Relaxed surfaces of BaNi2As2 (I4/mmm)

Miller indices refer to the conventional cell with roughly a = 4.1 Å, c = 12.0 Å. A slab's termination, or an adsorbate's site, needn't be the most stable one. Unless it was free, the lattice is the bulk crystal's, which may come from another functional.

A (001) slab (8 As, 4 Ba and 8 Ni atoms), relaxed in r2SCAN:
20
Lattice="5.7948 0 0 0 5.7948 0 0 0 27.7717" pbc="T T F"
Ba 0 0 8.311
As 2.897 0 9.731
As 0 2.897 9.731
Ni 1.48 1.48 10.882
Ni 4.315 1.48 10.882
Ni 1.48 4.315 10.882
Ni 4.315 4.315 10.882
As 0 0 11.92
As 2.897 2.897 12.113
Ba 2.897 0 13.886
Ba 0 2.897 13.886
As 0 0 15.659
As 2.897 2.897 15.852
Ni 1.417 1.417 16.89
Ni 4.377 1.417 16.89
Ni 1.417 4.377 16.89
Ni 4.377 4.377 16.89
As 2.897 0 18.041
As 0 2.897 18.041
Ba 2.897 2.897 19.461

A (001) slab with F added as an adsorbate (16 As, 8 Ba, 1 F and 16 Ni atoms), relaxed in r2SCAN with the first 22 atoms held:
41
Lattice="5.7948 5.7948 0 -5.7948 5.7948 0 0 0 27.7717" pbc="T T F"
Ba 0 0 7.061
Ba 0 5.795 7.061
As 0 2.897 8.481
As -2.897 5.795 8.481
As 2.897 5.795 8.481
As 0 8.692 8.481
Ni -1.48 1.48 9.632
Ni 1.48 1.48 9.632
Ni -4.315 4.315 9.632
Ni -1.48 4.315 9.632
Ni 1.48 4.315 9.632
Ni 4.315 4.315 9.632
Ni -1.48 7.275 9.632
Ni 1.48 7.275 9.632
As 0 0 10.67
As 0 5.795 10.67
As -2.897 2.897 10.863
As 2.897 2.897 10.863
Ba 0 2.897 12.636
Ba -2.897 5.795 12.636
Ba 2.897 5.795 12.636
Ba 0 8.692 12.636
As 0.171 5.795 14.506
As 5.624 5.795 14.506
As -2.897 2.949 14.568
As -2.897 8.64 14.568
Ni 1.232 1.527 15.542
Ni -1.232 4.267 15.542
Ni -1.232 7.322 15.542
Ni 1.232 10.062 15.542
Ni -1.487 1.516 15.746
Ni 1.487 4.278 15.746
Ni 1.487 7.311 15.746
Ni -1.487 10.073 15.746
As -2.897 5.795 16.168
As 2.897 5.795 16.812
As 0 2.897 16.982
As 0 8.692 16.982
Ba -2.897 3.56 18.44
Ba -2.897 8.03 18.44
F -2.897 5.795 19.596

A (001) slab with F added as an adsorbate (16 As, 8 Ba, 1 F and 16 Ni atoms), relaxed in r2SCAN with the first 22 atoms held:
41
Lattice="5.7948 5.7948 0 -5.7948 5.7948 0 0 0 27.7717" pbc="T T F"
Ba 0 0 7.061
Ba 0 5.795 7.061
As 0 2.897 8.481
As -2.897 5.795 8.481
As 2.897 5.795 8.481
As 0 8.692 8.481
Ni -1.48 1.48 9.632
Ni 1.48 1.48 9.632
Ni -4.315 4.315 9.632
Ni -1.48 4.315 9.632
Ni 1.48 4.315 9.632
Ni 4.315 4.315 9.632
Ni -1.48 7.275 9.632
Ni 1.48 7.275 9.632
As 0 0 10.67
As 0 5.795 10.67
As -2.897 2.897 10.863
As 2.897 2.897 10.863
Ba 0 2.897 12.636
Ba -2.897 5.795 12.636
Ba 2.897 5.795 12.636
Ba 0 8.692 12.636
As 0.009 5.804 14.466
As 5.791 5.791 14.463
As 2.902 2.902 14.563
As 2.896 8.691 14.566
Ni 1.438 1.438 15.626
Ni -1.423 4.372 15.615
Ni 1.436 4.357 15.642
Ni -1.438 7.231 15.642
Ni 1.434 7.229 15.649
Ni 4.35 7.205 15.631
Ni 1.41 10.145 15.631
Ni 4.36 4.36 15.654
As -0.014 2.89 16.743
As -2.905 5.781 16.743
As 2.89 5.791 16.786
As -0.004 8.685 16.786
Ba -2.88 2.914 18.287
Ba 2.827 2.827 18.581
F 2.292 2.292 20.692

A (001) slab (16 As, 8 Ba and 16 Ni atoms), relaxed in r2SCAN with the first 22 atoms held:
40
Lattice="5.7948 5.7948 0 -5.7948 5.7948 0 0 0 27.7717" pbc="T T F"
Ba 0 0 7.061
Ba 0 5.795 7.061
As 0 2.897 8.481
As -2.897 5.795 8.481
As 2.897 5.795 8.481
As 0 8.692 8.481
Ni -1.48 1.48 9.632
Ni 1.48 1.48 9.632
Ni -4.315 4.315 9.632
Ni -1.48 4.315 9.632
Ni 1.48 4.315 9.632
Ni 4.315 4.315 9.632
Ni -1.48 7.275 9.632
Ni 1.48 7.275 9.632
As 0 0 10.67
As 0 5.795 10.67
As -2.897 2.897 10.863
As 2.897 2.897 10.863
Ba 0 2.897 12.636
Ba -2.897 5.795 12.636
Ba 2.897 5.795 12.636
Ba 0 8.692 12.636
As 0.006 5.795 14.42
As 5.789 5.795 14.42
As -2.897 2.904 14.574
As -2.897 8.686 14.574
Ni -1.427 1.429 15.626
Ni 1.418 1.424 15.626
Ni -1.418 4.371 15.626
Ni 1.427 4.366 15.626
Ni -1.418 7.218 15.626
Ni 1.427 7.224 15.626
Ni -1.427 10.161 15.626
Ni 1.418 10.166 15.626
As 0 2.897 16.777
As -2.897 5.795 16.766
As 2.897 5.795 16.768
As 0 8.692 16.777
Ba -2.897 2.9 18.198
Ba -2.897 8.69 18.198
